Relaxed structures from a DFT study of Mg on W's site in free-standing monolayer 2H-WSe2

They can include metastable forms and reference structures, such as a clean host or a free molecule. Learned potentials proposed many of the starting structures, and made any amorphous part.

A slab (MgSe72W35, charge +2), relaxed in r2SCAN+rVV10:
108
Lattice="19.7951 0 0 -9.8975 17.143 0 0 0 19" pbc="T T F"
Se 6.602 1.913 7.831
Se 9.898 1.914 7.825
Se 13.194 1.913 7.832
Se 0 2.054 7.835
Se -1.666 4.846 7.809
Se 1.666 4.846 7.809
Se 4.955 4.766 7.831
Se 8.25 4.767 7.834
Se 11.545 4.767 7.834
Se 14.841 4.766 7.831
Se -3.307 7.639 7.831
Se 0 7.649 7.833
Se 3.307 7.639 7.831
Se 6.604 7.62 7.825
Se 9.898 7.621 7.834
Se 13.192 7.62 7.825
Se -4.939 10.465 7.831
Se -1.645 10.483 7.825
Se 1.645 10.483 7.825
Se 4.939 10.465 7.832
Se 8.251 10.475 7.831
Se 11.544 10.475 7.831
Se -6.536 13.282 7.809
Se -3.276 13.324 7.833
Se 0 13.332 7.825
Se 3.276 13.324 7.834
Se 6.537 13.282 7.809
Se -8.121 16.12 7.834
Se 8.121 16.121 7.835
Se -4.87 16.168 7.809
Se -1.631 16.193 7.831
Se 1.632 16.193 7.832
Se 4.87 16.168 7.81
Se 3.271 1.892 7.861
Se 16.524 1.892 7.861
Se 9.898 13.369 7.862
Mg 0 0.003 9.492
W 6.621 0.006 9.5
W 9.898 0.017 9.5
W 13.174 0.006 9.5
W 4.95 2.861 9.5
W 8.252 2.858 9.5
W 11.543 2.858 9.5
W 14.846 2.861 9.5
W -1.654 2.998 9.5
W 1.655 2.999 9.499
W -3.312 5.736 9.5
W 0 5.745 9.5
W 3.312 5.736 9.5
W 6.598 5.723 9.5
W 9.897 5.718 9.5
W 13.197 5.723 9.5
W -1.654 8.592 9.5
W 1.654 8.592 9.5
W 4.96 8.568 9.5
W 8.243 8.573 9.5
W 11.552 8.573 9.5
W 14.835 8.568 9.5
W -6.589 11.412 9.5
W -3.287 11.42 9.5
W 0 11.432 9.5
W 3.287 11.42 9.5
W 6.589 11.412 9.5
W 9.898 11.431 9.5
W -8.13 14.216 9.499
W 8.13 14.216 9.5
W -4.925 14.276 9.5
W -1.633 14.285 9.5
W 1.633 14.285 9.5
W 4.925 14.276 9.5
W -6.476 17.081 9.5
W 6.477 17.082 9.5
Se 3.271 1.892 11.138
Se 16.524 1.892 11.139
Se 9.898 13.37 11.138
Se 6.602 1.913 11.168
Se 9.897 1.915 11.174
Se 13.193 1.914 11.169
Se 0 2.05 11.161
Se -1.666 4.846 11.191
Se 1.666 4.846 11.19
Se 4.955 4.766 11.168
Se 8.25 4.767 11.165
Se 11.545 4.767 11.165
Se 14.84 4.766 11.169
Se -3.307 7.639 11.168
Se 0 7.649 11.166
Se 3.307 7.638 11.168
Se 6.604 7.62 11.174
Se 9.898 7.621 11.165
Se 13.192 7.62 11.174
Se -4.939 10.465 11.168
Se -1.645 10.483 11.174
Se 1.645 10.483 11.174
Se 4.939 10.465 11.168
Se 8.251 10.475 11.169
Se 11.544 10.475 11.169
Se -6.537 13.283 11.191
Se -3.276 13.324 11.166
Se 0 13.332 11.174
Se 3.276 13.324 11.167
Se 6.537 13.283 11.191
Se -8.124 16.123 11.162
Se 8.125 16.123 11.162
Se -4.87 16.168 11.191
Se -1.632 16.193 11.168
Se 1.632 16.193 11.169
Se 4.871 16.168 11.191

A slab (MgSe72W35, charge +2, net moment 2 μB), relaxed in r2SCAN+rVV10:
108
Lattice="19.7951 0 0 -9.8975 17.143 0 0 0 19" pbc="T T F"
Se 6.593 1.908 7.824
Se 9.897 1.914 7.827
Se 13.202 1.908 7.821
Se 0.001 2.075 7.833
Se 4.949 4.763 7.834
Se 8.25 4.762 7.831
Se 11.546 4.762 7.829
Se 14.846 4.763 7.832
Se -1.661 4.853 7.803
Se 1.663 4.853 7.801
Se -3.309 7.64 7.824
Se 3.31 7.64 7.827
Se 6.601 7.618 7.826
Se 9.897 7.62 7.826
Se 13.195 7.619 7.825
Se 0 7.654 7.834
Se -4.938 10.47 7.819
Se -1.645 10.485 7.824
Se 1.646 10.484 7.823
Se 4.937 10.47 7.82
Se 8.249 10.47 7.823
Se 11.547 10.469 7.825
Se -6.555 13.295 7.827
Se -3.282 13.323 7.823
Se 0 13.336 7.822
Se 3.282 13.323 7.82
Se 6.557 13.293 7.826
Se 9.899 13.336 7.837
Se -8.139 16.131 7.823
Se 8.141 16.132 7.821
Se -4.882 16.172 7.804
Se -1.636 16.192 7.83
Se 1.636 16.191 7.829
Se 4.882 16.172 7.805
Se 3.26 1.891 7.869
Se 16.535 1.893 7.865
Mg 0.002 0.004 9.496
W 6.613 0.005 9.497
W 9.899 0.012 9.495
W 13.18 0.007 9.495
W 4.951 2.856 9.499
W 8.24 2.854 9.497
W 11.556 2.853 9.496
W 14.844 2.855 9.496
W -1.65 3.013 9.499
W 1.649 3.017 9.501
W -3.302 5.743 9.497
W 0.002 5.75 9.499
W 3.301 5.74 9.499
W 6.6 5.718 9.497
W 9.899 5.719 9.496
W 13.194 5.719 9.496
W -4.954 8.579 9.495
W -1.662 8.591 9.496
W 1.66 8.592 9.497
W 4.956 8.579 9.496
W 8.247 8.57 9.495
W 11.548 8.567 9.495
W -6.581 11.398 9.495
W -3.293 11.424 9.495
W 0.001 11.438 9.495
W 3.292 11.426 9.494
W 6.582 11.396 9.494
W 9.897 11.424 9.494
W -8.194 14.226 9.495
W 8.194 14.23 9.494
W -4.912 14.285 9.496
W -1.644 14.28 9.495
W 1.644 14.278 9.494
W 4.911 14.282 9.494
W -6.499 17.062 9.499
W 6.504 17.062 9.496
Se 3.261 1.891 11.132
Se 16.534 1.892 11.13
Se 6.595 1.907 11.171
Se 9.898 1.914 11.165
Se 13.201 1.907 11.17
Se 0 2.072 11.165
Se 4.95 4.764 11.164
Se 8.251 4.763 11.162
Se 11.546 4.762 11.162
Se 14.845 4.763 11.161
Se -1.662 4.854 11.194
Se 1.662 4.855 11.199
Se -3.31 7.641 11.168
Se 3.311 7.642 11.168
Se 6.601 7.619 11.166
Se 9.897 7.621 11.164
Se 13.195 7.619 11.165
Se -0.001 7.656 11.161
Se -4.939 10.47 11.17
Se -1.645 10.486 11.167
Se 1.646 10.486 11.167
Se 4.938 10.471 11.169
Se 8.249 10.471 11.165
Se 11.546 10.47 11.163
Se -6.556 13.294 11.164
Se -3.281 13.322 11.167
Se 0 13.336 11.167
Se 3.282 13.323 11.168
Se 6.557 13.293 11.162
Se 9.898 13.336 11.151
Se -8.141 16.132 11.17
Se 8.144 16.133 11.169
Se -4.88 16.17 11.191
Se -1.635 16.191 11.161
Se 1.637 16.19 11.161
Se 4.882 16.171 11.185

A slab (MgSe72W35, net moment 2 μB), relaxed in r2SCAN+rVV10:
108
Lattice="19.7951 0 0 -9.8975 17.143 0 0 0 19" pbc="T T F"
Se 6.606 1.907 7.835
Se 9.904 1.906 7.832
Se 13.207 1.903 7.834
Se 0.01 2.044 7.835
Se -1.657 4.842 7.813
Se 1.67 4.834 7.818
Se 4.957 4.766 7.834
Se 8.255 4.76 7.835
Se 11.554 4.758 7.838
Se 14.853 4.754 7.834
Se -3.303 7.635 7.834
Se 0.003 7.648 7.832
Se 3.307 7.637 7.829
Se 6.605 7.615 7.834
Se 9.902 7.614 7.835
Se 13.199 7.613 7.832
Se -4.94 10.466 7.831
Se -1.647 10.481 7.829
Se 1.644 10.479 7.83
Se 4.937 10.46 7.829
Se 8.248 10.467 7.834
Se 11.549 10.468 7.835
Se -6.558 13.295 7.822
Se -3.284 13.324 7.834
Se -0.003 13.329 7.829
Se 3.276 13.316 7.832
Se 6.546 13.279 7.819
Se -8.149 16.133 7.819
Se 8.132 16.111 7.835
Se -4.896 16.174 7.822
Se -1.637 16.187 7.831
Se 1.633 16.185 7.834
Se 4.875 16.157 7.813
Se 3.295 1.898 7.853
Se 16.546 1.875 7.874
Se 9.901 13.34 7.853
W 9.896 0.003 9.5
W 11.554 2.849 9.5
W 14.858 2.85 9.5
W 4.957 2.862 9.5
W 8.258 2.856 9.5
W -1.618 2.991 9.5
W 1.677 2.97 9.5
W -3.305 5.735 9.5
W 3.315 5.746 9.5
W 6.605 5.714 9.5
W 9.902 5.711 9.5
W 13.207 5.711 9.5
W 0.002 5.752 9.5
W -1.649 8.587 9.5
W 1.656 8.585 9.5
W 4.952 8.569 9.5
W 8.251 8.566 9.5
W 11.553 8.563 9.5
W 14.843 8.571 9.5
W -6.583 11.409 9.5
W -3.292 11.421 9.5
W -0.002 11.43 9.5
W 3.29 11.416 9.5
W 6.579 11.398 9.5
W 9.897 11.418 9.5
W -8.177 14.226 9.5
W 8.164 14.205 9.5
W -4.928 14.273 9.5
W -1.64 14.282 9.5
W 1.636 14.277 9.5
W 4.916 14.264 9.5
W 6.498 17.049 9.5
Mg -9.878 17.131 9.497
W -6.512 17.11 9.5
W -3.275 17.139 9.5
W 3.278 17.137 9.5
Se 3.295 1.898 11.146
Se 16.547 1.875 11.126
Se 9.901 13.34 11.147
Se 6.606 1.907 11.165
Se 9.903 1.906 11.168
Se 13.207 1.903 11.166
Se 0.01 2.043 11.163
Se -1.657 4.841 11.187
Se 1.67 4.834 11.181
Se 4.957 4.766 11.166
Se 8.255 4.76 11.165
Se 11.554 4.758 11.163
Se 14.853 4.754 11.166
Se -3.303 7.635 11.166
Se 0.003 7.647 11.168
Se 3.307 7.637 11.171
Se 6.605 7.615 11.166
Se 9.902 7.614 11.165
Se 13.199 7.613 11.168
Se -4.94 10.466 11.169
Se -1.647 10.481 11.171
Se 1.644 10.479 11.17
Se 4.937 10.46 11.171
Se 8.248 10.467 11.166
Se 11.549 10.468 11.165
Se -6.558 13.296 11.178
Se -3.284 13.324 11.166
Se -0.003 13.329 11.171
Se 3.276 13.316 11.168
Se 6.546 13.279 11.181
Se -8.15 16.134 11.179
Se 8.134 16.112 11.163
Se -4.896 16.174 11.178
Se -1.637 16.187 11.169
Se 1.633 16.185 11.166
Se 4.876 16.157 11.187

A slab (MgSe72W35), relaxed in r2SCAN+rVV10:
108
Lattice="19.7951 0 0 -9.8975 17.143 0 0 0 19" pbc="T T F"
Se 6.588 1.901 7.834
Se 9.893 1.904 7.833
Se 13.186 1.904 7.832
Se 16.498 1.907 7.841
Se 0.007 2.061 7.831
Se -1.664 4.822 7.831
Se 4.942 4.751 7.834
Se 8.242 4.757 7.837
Se 11.541 4.76 7.834
Se 14.839 4.761 7.838
Se 1.663 4.858 7.802
Se -3.306 7.633 7.829
Se -0.004 7.65 7.832
Se 3.306 7.639 7.834
Se 6.598 7.613 7.833
Se 9.895 7.612 7.834
Se 13.191 7.614 7.832
Se -4.939 10.46 7.829
Se -1.644 10.477 7.83
Se 1.649 10.482 7.829
Se 4.94 10.469 7.83
Se 8.244 10.465 7.832
Se 11.544 10.467 7.838
Se -6.552 13.288 7.831
Se -3.273 13.312 7.832
Se 0.006 13.327 7.829
Se 3.286 13.324 7.83
Se 6.567 13.296 7.834
Se 9.902 13.332 7.842
Se -8.108 16.116 7.831
Se 8.174 16.146 7.845
Se -4.858 16.151 7.802
Se -1.627 16.183 7.834
Se 1.641 16.184 7.829
Se 4.903 16.18 7.834
Se 3.236 1.867 7.89
Mg 0.027 0.016 9.501
W 9.904 -0.001 9.5
W 13.168 0 9.5
W 4.938 2.849 9.5
W 8.241 2.848 9.499
W 14.837 2.849 9.5
W 11.541 2.856 9.5
W 18.095 2.94 9.501
W 1.604 3.025 9.5
W -3.312 5.743 9.5
W 3.306 5.737 9.5
W 6.589 5.71 9.5
W 9.893 5.71 9.499
W 13.19 5.714 9.5
W 0.011 5.756 9.5
W -1.656 8.584 9.5
W 1.65 8.589 9.5
W 4.953 8.574 9.5
W 8.245 8.564 9.5
W 11.546 8.563 9.5
W 14.842 8.567 9.5
W -6.578 11.4 9.5
W -3.29 11.414 9.499
W 0.002 11.428 9.5
W 3.294 11.425 9.5
W 6.586 11.401 9.5
W 9.887 11.422 9.5
W 8.202 14.25 9.501
W 11.595 14.197 9.501
W -4.906 14.271 9.5
W -1.633 14.275 9.5
W 1.646 14.28 9.5
W 4.922 14.268 9.501
W -6.474 17.017 9.5
W -3.274 17.134 9.5
W 6.546 17.119 9.501
Se 3.236 1.867 11.111
Se 6.588 1.901 11.165
Se 9.893 1.904 11.166
Se 13.186 1.904 11.169
Se 16.498 1.907 11.16
Se 0.006 2.061 11.171
Se -1.664 4.822 11.169
Se 4.943 4.752 11.165
Se 8.242 4.757 11.162
Se 11.541 4.76 11.165
Se 14.838 4.761 11.162
Se 1.663 4.858 11.198
Se -3.307 7.633 11.171
Se -0.004 7.65 11.168
Se 3.306 7.639 11.166
Se 6.598 7.613 11.167
Se 9.895 7.612 11.165
Se 13.191 7.614 11.168
Se -4.939 10.46 11.171
Se -1.644 10.477 11.169
Se 1.649 10.482 11.17
Se 4.94 10.468 11.17
Se 8.244 10.464 11.169
Se 11.544 10.467 11.162
Se -6.551 13.288 11.169
Se -3.273 13.312 11.168
Se 0.006 13.327 11.17
Se 3.286 13.324 11.171
Se 6.567 13.295 11.168
Se 9.902 13.331 11.16
Se -8.108 16.115 11.17
Se 8.174 16.146 11.157
Se -4.857 16.151 11.198
Se -1.627 16.183 11.166
Se 1.64 16.184 11.17
Se 4.902 16.18 11.168

A slab (MgSe72W35, net moment 4 μB), relaxed in r2SCAN+rVV10:
108
Lattice="19.7951 0 0 -9.8975 17.143 0 0 0 19" pbc="T T F"
Se 6.597 1.906 7.834
Se 9.897 1.907 7.83
Se 13.197 1.907 7.833
Se -0.002 2.038 7.812
Se -1.661 4.831 7.817
Se 1.661 4.83 7.818
Se 4.947 4.764 7.831
Se 8.245 4.763 7.833
Se 11.549 4.763 7.832
Se 14.847 4.765 7.83
Se -3.301 7.641 7.828
Se 0 7.649 7.829
Se 3.302 7.64 7.829
Se 6.6 7.619 7.832
Se 9.897 7.617 7.834
Se 13.195 7.619 7.832
Se -4.94 10.47 7.831
Se -1.646 10.486 7.828
Se 1.648 10.486 7.828
Se 4.942 10.471 7.832
Se 8.246 10.474 7.835
Se 11.55 10.473 7.835
Se -6.552 13.297 7.809
Se -3.281 13.328 7.833
Se 0.001 13.334 7.829
Se 3.283 13.328 7.832
Se 6.556 13.3 7.808
Se -8.166 16.125 7.835
Se 8.169 16.133 7.84
Se -4.904 16.168 7.815
Se -1.64 16.191 7.829
Se 1.64 16.192 7.829
Se 4.904 16.168 7.813
Se 3.277 1.899 7.857
Se 16.516 1.902 7.856
Se 9.899 13.341 7.861
W 9.898 0.002 9.496
Mg 0.012 0.06 9.502
W 4.948 2.861 9.498
W 8.249 2.858 9.497
W 11.545 2.858 9.497
W 14.846 2.862 9.497
W -1.655 2.969 9.498
W 1.652 2.966 9.498
W -3.31 5.748 9.498
W 3.309 5.747 9.498
W 6.594 5.715 9.498
W 9.897 5.711 9.497
W 13.2 5.716 9.497
W 0 5.755 9.498
W -4.949 8.573 9.498
W -1.65 8.59 9.498
W 1.65 8.59 9.498
W 4.95 8.573 9.498
W 8.247 8.57 9.499
W 11.548 8.57 9.499
W -6.582 11.418 9.501
W -3.291 11.426 9.499
W 0.001 11.433 9.498
W 3.293 11.427 9.498
W 6.584 11.42 9.501
W 9.898 11.416 9.502
W -8.159 14.209 9.503
W 8.162 14.21 9.504
W -4.93 14.271 9.498
W -1.638 14.289 9.498
W 1.639 14.289 9.498
W 4.933 14.272 9.498
W -6.512 17.104 9.499
W -3.283 17.137 9.499
W 3.284 17.137 9.498
W 6.51 17.106 9.498
Se 3.277 1.9 11.14
Se 16.516 1.902 11.139
Se 9.899 13.34 11.145
Se 6.598 1.906 11.162
Se 9.897 1.907 11.163
Se 13.196 1.907 11.161
Se -0.004 2.039 11.186
Se -1.662 4.832 11.178
Se 1.66 4.829 11.178
Se 4.947 4.764 11.165
Se 8.246 4.762 11.162
Se 11.548 4.763 11.162
Se 14.847 4.765 11.164
Se -3.301 7.64 11.167
Se 0 7.649 11.166
Se 3.301 7.64 11.168
Se 6.599 7.617 11.164
Se 9.897 7.615 11.163
Se 13.196 7.618 11.164
Se -4.939 10.468 11.167
Se -1.646 10.485 11.168
Se 1.647 10.485 11.168
Se 4.941 10.469 11.166
Se 8.245 10.471 11.166
Se 11.551 10.471 11.166
Se -6.549 13.295 11.191
Se -3.28 13.328 11.164
Se 0.001 13.334 11.167
Se 3.282 13.329 11.163
Se 6.551 13.297 11.192
Se -8.166 16.124 11.165
Se 8.172 16.13 11.159
Se -4.903 16.17 11.182
Se -1.639 16.192 11.167
Se 1.641 16.192 11.166
Se 4.905 16.171 11.183

A slab (MgSe72W35, charge +1, net moment 1 μB), relaxed in r2SCAN+rVV10:
108
Lattice="19.7951 0 0 -9.8975 17.143 0 0 0 19" pbc="T T F"
Se 6.597 1.905 7.832
Se 9.898 1.906 7.829
Se 13.198 1.905 7.831
Se 0.001 2.067 7.837
Se 4.951 4.757 7.834
Se 8.248 4.758 7.836
Se 11.547 4.758 7.836
Se 14.844 4.757 7.834
Se -1.665 4.851 7.808
Se 1.666 4.852 7.808
Se -3.308 7.638 7.832
Se 3.308 7.638 7.832
Se 6.602 7.612 7.83
Se 9.898 7.61 7.833
Se 13.193 7.612 7.829
Se 0 7.651 7.834
Se -4.94 10.463 7.828
Se -1.646 10.481 7.828
Se 1.647 10.481 7.828
Se 4.94 10.463 7.828
Se 8.247 10.462 7.832
Se 11.549 10.462 7.833
Se -6.556 13.287 7.825
Se -3.28 13.319 7.832
Se 0 13.328 7.828
Se 3.281 13.319 7.832
Se 6.557 13.287 7.824
Se 9.898 13.326 7.844
Se -8.14 16.125 7.832
Se 8.142 16.126 7.832
Se -4.879 16.163 7.812
Se -1.635 16.186 7.833
Se 1.635 16.186 7.833
Se 4.88 16.163 7.813
Se 3.259 1.885 7.869
Se 16.535 1.887 7.867
W 6.617 -0.001 9.5
W 9.898 0.006 9.5
W 13.178 -0.001 9.5
W 4.946 2.851 9.5
W 8.249 2.85 9.5
W 11.546 2.85 9.5
W 14.849 2.851 9.5
W -1.65 3.007 9.5
W 1.648 3.009 9.5
W -3.31 5.737 9.5
W 0.001 5.75 9.5
W 3.311 5.737 9.5
W 6.596 5.713 9.5
W 9.898 5.709 9.5
W 13.199 5.713 9.5
W -1.655 8.589 9.5
W 1.655 8.589 9.5
W 4.958 8.569 9.5
W 8.247 8.561 9.5
W 11.548 8.56 9.5
W 14.838 8.569 9.5
W -6.583 11.4 9.5
W -3.292 11.418 9.5
W 0 11.429 9.5
W 3.293 11.418 9.5
W 6.583 11.4 9.5
W 9.897 11.413 9.5
W -8.189 14.21 9.5
W 8.189 14.212 9.5
W -4.922 14.272 9.5
W -1.638 14.278 9.5
W 1.638 14.278 9.5
W 4.922 14.271 9.5
W -6.499 17.06 9.5
W 6.502 17.062 9.499
Mg 9.899 17.135 9.502
Se 3.259 1.885 11.132
Se 16.535 1.886 11.132
Se 6.597 1.905 11.168
Se 9.898 1.905 11.171
Se 13.198 1.905 11.168
Se 0 2.068 11.163
Se 4.951 4.757 11.167
Se 8.248 4.758 11.164
Se 11.547 4.758 11.164
Se 14.844 4.757 11.166
Se -1.665 4.851 11.191
Se 1.665 4.852 11.192
Se -3.308 7.638 11.168
Se 3.308 7.638 11.168
Se 6.602 7.612 11.17
Se 9.898 7.61 11.167
Se 13.193 7.612 11.17
Se 0 7.651 11.166
Se -4.94 10.463 11.171
Se -1.646 10.481 11.172
Se 1.647 10.481 11.172
Se 4.94 10.463 11.171
Se 8.246 10.462 11.167
Se 11.549 10.462 11.167
Se -6.556 13.287 11.175
Se -3.28 13.319 11.168
Se 0 13.328 11.172
Se 3.281 13.319 11.168
Se 6.557 13.286 11.175
Se 9.898 13.326 11.156
Se -8.139 16.124 11.169
Se 8.141 16.125 11.168
Se -4.879 16.163 11.188
Se -1.635 16.186 11.167
Se 1.636 16.186 11.167
Se 4.88 16.164 11.186

A slab (MgSe72W35, charge +1, net moment 3 μB), relaxed in r2SCAN+rVV10:
108
Lattice="19.7951 0 0 -9.8975 17.143 0 0 0 19" pbc="T T F"
Se 6.602 1.912 7.833
Se 9.903 1.909 7.831
Se 13.205 1.906 7.835
Se 0.007 2.047 7.833
Se -1.659 4.845 7.808
Se 1.667 4.838 7.826
Se 4.955 4.769 7.831
Se 8.25 4.763 7.832
Se 11.552 4.765 7.836
Se 14.855 4.757 7.828
Se -3.303 7.641 7.835
Se 3.302 7.642 7.824
Se 6.602 7.621 7.834
Se 9.903 7.617 7.832
Se 13.195 7.616 7.833
Se 0.004 7.653 7.828
Se -4.94 10.472 7.83
Se -1.651 10.485 7.828
Se 1.643 10.486 7.83
Se 4.938 10.465 7.827
Se 8.244 10.471 7.835
Se 11.549 10.477 7.83
Se -6.564 13.301 7.819
Se -3.285 13.332 7.829
Se -0.002 13.334 7.829
Se 3.275 13.322 7.834
Se 6.546 13.289 7.813
Se -8.155 16.14 7.811
Se 8.132 16.116 7.834
Se -4.901 16.179 7.83
Se -1.64 16.19 7.828
Se 1.633 16.193 7.831
Se 4.88 16.16 7.809
Se 3.29 1.902 7.851
Se 16.546 1.881 7.874
Se 9.899 13.344 7.854
W 6.628 0.004 9.5
W 9.892 0.005 9.5
W 4.952 2.866 9.5
W 8.255 2.859 9.5
W 11.551 2.858 9.5
W 14.856 2.859 9.5
W -1.615 2.998 9.5
W 1.671 2.964 9.5
W -3.306 5.736 9.5
W 6.602 5.717 9.5
W 9.897 5.714 9.5
W 13.212 5.71 9.5
W -0.009 5.763 9.5
W 3.32 5.757 9.5
W -1.644 8.59 9.5
W 1.654 8.59 9.5
W 4.944 8.573 9.5
W 8.254 8.566 9.5
W 11.549 8.576 9.5
W 14.84 8.576 9.5
W -6.585 11.413 9.5
W -3.293 11.433 9.5
W -0.007 11.434 9.5
W 3.294 11.418 9.5
W 6.574 11.413 9.5
W 9.897 11.419 9.5
W -8.176 14.236 9.5
W 8.162 14.206 9.5
W -4.931 14.268 9.5
W -1.641 14.287 9.5
W 1.635 14.289 9.5
W 4.919 14.271 9.5
Mg -9.883 17.132 9.502
W -6.529 17.117 9.5
W 3.283 17.136 9.5
W 6.497 17.054 9.5
Se 3.291 1.902 11.149
Se 16.545 1.881 11.126
Se 9.9 13.344 11.146
Se 6.602 1.912 11.167
Se 9.902 1.909 11.168
Se 13.205 1.906 11.165
Se 0.007 2.047 11.168
Se -1.659 4.845 11.192
Se 1.667 4.839 11.174
Se 4.955 4.769 11.169
Se 8.25 4.763 11.167
Se 11.552 4.765 11.163
Se 14.855 4.757 11.172
Se -3.303 7.641 11.165
Se 3.302 7.642 11.175
Se 6.602 7.621 11.165
Se 9.903 7.617 11.167
Se 13.195 7.616 11.166
Se 0.004 7.653 11.172
Se -4.94 10.472 11.169
Se -1.651 10.485 11.171
Se 1.643 10.486 11.169
Se 4.938 10.465 11.173
Se 8.244 10.471 11.165
Se 11.549 10.477 11.169
Se -6.563 13.301 11.181
Se -3.285 13.332 11.17
Se -0.002 13.334 11.171
Se 3.275 13.322 11.166
Se 6.546 13.288 11.187
Se -8.154 16.139 11.189
Se 8.132 16.116 11.167
Se -4.901 16.179 11.169
Se -1.64 16.19 11.172
Se 1.633 16.194 11.169
Se 4.879 16.16 11.191

A slab (MgSe72W35, charge +1, net moment 1 μB), relaxed in HSE06:
108
Lattice="19.7233 0 0 -9.8616 17.0809 0 0 0 19" pbc="T T F"
Se 6.573 1.899 7.835
Se 9.862 1.901 7.833
Se 13.15 1.899 7.835
Se 0 2.074 7.843
Se 4.932 4.742 7.837
Se 8.218 4.742 7.839
Se 11.505 4.742 7.839
Se 14.791 4.742 7.837
Se -1.659 4.843 7.808
Se 1.659 4.843 7.807
Se -3.297 7.614 7.835
Se 0 7.629 7.837
Se 3.297 7.614 7.835
Se 6.578 7.586 7.834
Se 9.862 7.584 7.836
Se 13.145 7.586 7.833
Se -4.921 10.427 7.832
Se -1.64 10.446 7.832
Se 1.641 10.447 7.832
Se 4.922 10.427 7.832
Se 8.215 10.424 7.837
Se 11.508 10.424 7.837
Se -6.531 13.239 7.826
Se 6.531 13.24 7.826
Se -3.268 13.272 7.836
Se 0 13.283 7.831
Se 3.269 13.272 7.836
Se 9.862 13.275 7.849
Se -8.104 16.062 7.833
Se -4.859 16.104 7.813
Se -1.629 16.13 7.837
Se 1.629 16.13 7.837
Se 4.859 16.104 7.813
Se 8.105 16.064 7.835
Se 3.245 1.879 7.877
Se 16.477 1.88 7.876
W 6.592 -0.001 9.5
W 9.862 0.008 9.5
W 13.131 0 9.5
W 4.931 2.845 9.5
W 8.219 2.841 9.5
W 11.505 2.841 9.5
W 14.792 2.845 9.5
W -1.642 3.014 9.5
W 1.642 3.015 9.5
W -3.297 5.72 9.5
W 0 5.735 9.5
W 3.296 5.72 9.5
W 6.571 5.694 9.5
W 9.861 5.69 9.5
W 13.152 5.694 9.5
W 4.939 8.541 9.5
W 8.217 8.53 9.5
W 11.506 8.53 9.5
W 14.784 8.541 9.5
W -1.649 8.562 9.5
W 1.649 8.562 9.5
W -6.557 11.361 9.5
W -3.28 11.378 9.5
W 0 11.391 9.5
W 3.281 11.379 9.5
W 6.558 11.361 9.5
W 9.862 11.369 9.5
W -8.156 14.153 9.5
W -4.903 14.223 9.5
W -1.632 14.229 9.5
W 1.632 14.229 9.5
W 4.903 14.223 9.5
W 8.156 14.154 9.5
W -6.469 16.992 9.5
W 6.47 16.993 9.5
Mg 9.863 17.069 9.5
Se 3.245 1.879 11.123
Se 16.478 1.881 11.124
Se 6.573 1.899 11.165
Se 9.862 1.901 11.167
Se 13.15 1.899 11.165
Se 0 2.074 11.157
Se 4.932 4.742 11.163
Se 8.218 4.742 11.161
Se 11.505 4.742 11.161
Se 14.791 4.743 11.163
Se -1.659 4.843 11.192
Se 1.658 4.843 11.193
Se -3.297 7.614 11.165
Se 0 7.629 11.163
Se 3.297 7.614 11.165
Se 6.578 7.586 11.167
Se 9.862 7.584 11.164
Se 13.146 7.586 11.167
Se -4.921 10.427 11.169
Se -1.64 10.446 11.169
Se 1.641 10.446 11.169
Se 4.922 10.427 11.169
Se 8.215 10.424 11.164
Se 11.508 10.424 11.164
Se -6.531 13.239 11.174
Se 6.531 13.24 11.174
Se -3.268 13.272 11.164
Se 0 13.283 11.169
Se 3.269 13.272 11.165
Se 9.862 13.275 11.151
Se -8.104 16.063 11.166
Se -4.859 16.104 11.188
Se -1.629 16.13 11.163
Se 1.629 16.13 11.163
Se 4.86 16.105 11.187
Se 8.106 16.064 11.166
